Relaxed surfaces of IrAsSe (Pca21)

Miller indices refer to the conventional cell with roughly a = 6.0 Å, b = 17.9 Å, c = 6.0 Å. A slab's termination, or an adsorbate's site, needn't be the most stable one. Unless it was free, the lattice is the bulk crystal's, which may come from another functional.

A (010) slab (12 As, 12 Ir and 12 Se atoms), relaxed in r2SCAN+rVV10 with the first 16 atoms held:
36
Lattice="5.9495 0 0 0 5.9664 0 0 0 30.6064" pbc="T T F"
Se 5.269 0.685 11.518
Se 2.294 2.298 11.518
As 5.223 3.724 13.08
As 2.248 5.225 13.08
Ir 2.999 3.019 13.837
Ir 0.024 5.931 13.837
Se 3.655 0.676 14.497
Se 0.68 2.308 14.497
As 3.71 3.719 16.048
As 0.735 5.231 16.048
Ir 5.941 3.017 16.775
Ir 2.966 5.932 16.775
Se 5.277 0.687 17.464
Se 2.302 2.296 17.464
Se 5.277 3.67 19.062
Se 2.302 5.279 19.062
Se 5.232 3.687 7.138
Se 2.258 5.263 7.138
Ir 3.011 3.009 7.985
Ir 0.037 5.941 7.985
As 3.711 0.715 8.533
As 0.736 2.269 8.533
As 3.719 3.716 10.105
As 0.744 5.233 10.105
Ir 5.935 3.016 10.811
Ir 2.96 5.934 10.811
Ir 5.943 0.021 19.761
Ir 2.968 2.962 19.761
As 3.728 0.754 20.465
As 0.753 2.229 20.465
Se 3.616 3.677 22.092
Se 0.642 5.273 22.092
Ir 2.971 0.086 22.563
Ir 5.946 2.897 22.563
As 5.096 0.785 23.411
As 2.121 2.198 23.411

A (010) slab (12 As, 12 Ir and 12 Se atoms), relaxed in r2SCAN+rVV10:
36
Lattice="5.9495 0 0 0 5.9664 0 0 0 30.5704" pbc="T T F"
Se 5.238 3.681 7.133
Se 2.264 5.268 7.133
Ir 3.01 3.006 7.961
Ir 0.036 5.944 7.961
As 3.717 0.721 8.525
As 0.742 2.262 8.525
Se 3.666 3.654 10.135
Se 0.691 5.296 10.135
Ir 2.998 0.036 10.775
Ir 0.024 2.947 10.775
As 5.217 0.746 11.541
As 2.243 2.237 11.541
Se 5.263 3.669 13.109
Se 2.289 5.281 13.109
Ir 5.928 0.035 13.8
Ir 2.954 2.948 13.8
As 3.689 0.726 14.521
As 0.714 2.257 14.521
As 3.689 3.709 16.05
As 0.714 5.241 16.05
Ir 5.928 3.019 16.771
Ir 2.954 5.931 16.771
Se 5.263 0.686 17.462
Se 2.289 2.298 17.462
As 5.217 3.729 19.029
As 2.243 5.221 19.029
Ir 2.998 3.019 19.796
Ir 0.024 5.93 19.796
Se 3.666 0.671 20.435
Se 0.691 2.313 20.435
As 3.717 3.704 22.045
As 0.742 5.246 22.045
Ir 3.01 0.022 22.61
Ir 0.036 2.961 22.61
Se 5.238 0.698 23.438
Se 2.264 2.285 23.438

A (110) slab (24 As, 24 Ir and 24 Se atoms), relaxed in r2SCAN+rVV10:
72
Lattice="5.9495 0 0 0 18.8196 0 0 0 25.5552" pbc="T T F"
Se 5.274 4.129 7.146
Se 2.574 10.327 7.384
Se 3.623 14.958 7.586
Ir 2.994 3.328 7.847
Ir 2.801 12.616 7.816
Se 3.701 7.025 8.04
As 0.816 2.402 8.097
Se 5.221 17.86 8.541
As 0.733 13.23 8.617
Ir 5.878 15.449 8.626
Ir 5.931 6.053 8.655
Se 5.306 9.83 8.94
As 2.27 5.252 9.027
As 2.252 15.998 9.37
Ir 3.003 8.92 9.486
As 3.727 1.896 9.576
Ir 2.977 18.362 9.559
As 0.718 8.054 9.884
As 3.682 12.663 9.994
Ir 5.919 11.767 10.345
As 0.694 18.8 10.33
Ir 5.943 2.364 10.41
As 5.225 4.712 10.461
Se 2.288 10.847 10.849
As 5.195 15.504 10.898
Se 2.28 2.803 11.328
Ir 2.984 14.583 11.296
Ir 3.011 5.229 11.359
As 3.718 7.564 11.36
Se 0.68 13.703 11.777
As 3.67 18.335 11.856
Se 0.685 5.643 12.238
Ir 5.908 17.424 12.244
Ir 5.94 8.015 12.269
Se 5.277 10.38 12.371
Se 2.263 16.54 12.701
Se 5.238 2.279 12.854
Se 2.302 8.439 13.184
Ir 2.933 1.396 13.312
Ir 2.966 10.804 13.286
Se 3.66 13.176 13.317
As 0.695 0.484 13.699
Se 3.654 5.117 13.779
As 0.743 11.256 14.195
Ir 0.036 13.59 14.196
Se 5.255 16.016 14.227
Ir 0.009 4.237 14.259
As 2.221 3.315 14.657
Se 5.263 7.972 14.706
As 2.25 14.108 15.094
Ir 2.969 16.455 15.145
As 3.669 0.02 15.225
Ir 2.944 7.053 15.21
As 0.707 6.156 15.561
As 3.692 10.766 15.672
Ir 0.002 0.458 15.996
As 0.752 16.924 15.979
Ir 0.028 9.9 16.069
As 5.227 2.822 16.185
As 5.244 13.567 16.528
Se 2.332 8.99 16.616
Ir 2.903 3.37 16.929
As 3.708 5.59 16.938
Ir 2.957 12.767 16.9
Se 2.246 0.959 17.014
Se 0.727 11.794 17.516
As 3.791 16.418 17.459
Ir 5.776 6.203 17.739
Ir 0.019 15.492 17.709
Se 0.649 3.861 17.969
Se 5.549 8.492 18.172
Se 2.299 14.691 18.409

A (100) slab (24 As, 24 Ir and 24 Se atoms), relaxed in r2SCAN+rVV10:
72
Lattice="5.9495 0 0 0 17.8487 0 0 0 24.7521" pbc="T T F"
As 3.781 6.656 7.215
Se 5.273 9.688 7.177
Se 3.651 12.632 7.171
Se 5.255 15.598 7.198
As 3.792 0.656 7.264
As 5.133 3.661 7.254
Ir 3.059 4.537 8.045
Ir 5.881 7.484 8.022
Ir 3.025 10.443 8.026
Ir 5.911 13.376 8.029
Ir 5.876 1.517 8.053
Ir 3.013 16.366 8.06
Se 2.287 2.187 8.511
Se 0.678 5.185 8.519
Se 2.316 8.151 8.523
As 0.728 11.136 8.579
As 2.241 14.087 8.57
As 0.729 17.065 8.578
As 3.719 11.165 10.149
As 5.207 14.13 10.149
Se 5.267 2.194 10.221
Se 3.654 5.175 10.221
Se 5.274 8.141 10.196
As 3.708 17.113 10.176
Ir 5.939 10.417 10.829
Ir 2.989 13.358 10.825
Ir 5.939 16.366 10.841
Ir 2.944 1.497 10.92
Ir 0.033 4.51 10.923
Ir 2.958 7.448 10.91
As 0.715 0.764 11.614
As 2.244 3.751 11.63
As 0.736 6.722 11.625
Se 2.293 9.733 11.566
Se 0.675 12.695 11.554
Se 2.292 15.672 11.561
As 3.689 0.764 13.138
As 5.219 3.751 13.123
As 3.711 6.722 13.127
Se 5.268 9.733 13.186
Se 3.65 12.695 13.198
Se 5.266 15.672 13.191
Ir 5.919 1.497 13.832
Ir 3.007 4.51 13.83
Ir 5.933 7.448 13.842
Ir 2.964 10.417 13.923
Ir 0.014 13.358 13.927
Ir 2.965 16.366 13.911
Se 2.292 2.194 14.532
Se 0.68 5.175 14.531
Se 2.299 8.141 14.556
As 0.744 11.165 14.603
As 2.232 14.13 14.604
As 0.733 17.113 14.576
Se 5.262 2.187 16.241
Se 3.653 5.185 16.233
Se 5.291 8.151 16.229
As 3.703 11.136 16.173
As 5.216 14.087 16.182
As 3.704 17.065 16.174
Ir 2.901 1.517 16.699
Ir 0.085 4.537 16.707
Ir 2.907 7.484 16.73
Ir 0.05 10.443 16.726
Ir 2.936 13.376 16.723
Ir 0.038 16.366 16.692
As 0.817 0.656 17.488
As 2.158 3.661 17.498
As 0.806 6.656 17.537
Se 2.298 9.688 17.575
Se 0.676 12.632 17.581
Se 2.281 15.598 17.554

A (001) slab (24 As, 24 Ir and 24 Se atoms), relaxed in r2SCAN+rVV10 with the first 36 atoms held:
72
Lattice="5.9664 0 0 0 17.8487 0 0 0 24.7065" pbc="T T F"
As 3.724 3.741 10.135
As 0.741 14.108 10.135
Se 0.685 2.179 10.181
Se 0.687 8.125 10.189
Se 3.67 9.724 10.189
Se 3.668 15.67 10.181
Ir 3.02 1.487 10.846
Ir 0.036 16.362 10.846
Ir 5.931 4.498 10.886
Ir 3.017 7.437 10.853
Ir 0.034 10.412 10.853
Ir 2.948 13.351 10.886
Se 2.308 5.158 11.542
Se 5.291 12.691 11.542
As 5.241 0.762 11.583
As 5.231 6.71 11.597
As 2.248 11.139 11.597
As 2.258 17.087 11.583
As 5.225 3.741 13.109
As 2.242 14.108 13.109
Se 2.298 2.179 13.156
Se 2.296 8.125 13.164
Se 5.279 9.724 13.164
Se 5.281 15.67 13.156
Ir 5.93 1.487 13.821
Ir 5.932 7.437 13.828
Ir 2.949 10.412 13.828
Ir 2.947 16.362 13.821
Ir 3.019 4.498 13.86
Ir 0.036 13.351 13.86
Se 0.676 5.158 14.517
Se 3.659 12.691 14.517
As 3.709 0.762 14.557
As 3.719 6.71 14.572
As 0.736 11.139 14.572
As 0.725 17.087 14.557
Se 2.264 2.197 7.183
As 5.138 3.699 7.184
Se 2.25 8.147 7.198
Se 5.233 9.702 7.198
As 2.155 14.15 7.184
Se 5.247 15.652 7.183
Ir 0.025 1.554 8.017
Ir 3.026 4.448 8.022
Ir 0.005 7.495 8.014
Ir 2.988 10.354 8.014
Ir 0.043 13.401 8.022
Ir 3.009 16.295 8.017
Se 0.676 5.163 8.503
Se 3.659 12.685 8.503
As 3.731 0.784 8.571
As 3.715 6.718 8.58
As 0.731 11.131 8.58
As 0.748 17.065 8.571
As 3.714 3.76 16.127
As 0.731 14.089 16.127
Se 0.682 2.18 16.208
Se 0.653 8.139 16.206
Se 3.636 9.71 16.206
Se 3.665 15.669 16.208
Ir 3.022 1.443 16.683
Ir 5.961 4.562 16.686
Ir 2.996 7.388 16.688
Ir 0.012 10.461 16.688
Ir 2.978 13.286 16.686
Ir 0.039 16.406 16.683
As 5.132 0.71 17.5
Se 2.242 5.186 17.506
As 5.121 6.659 17.522
As 2.138 11.19 17.522
Se 5.225 12.663 17.506
As 2.148 17.138 17.5
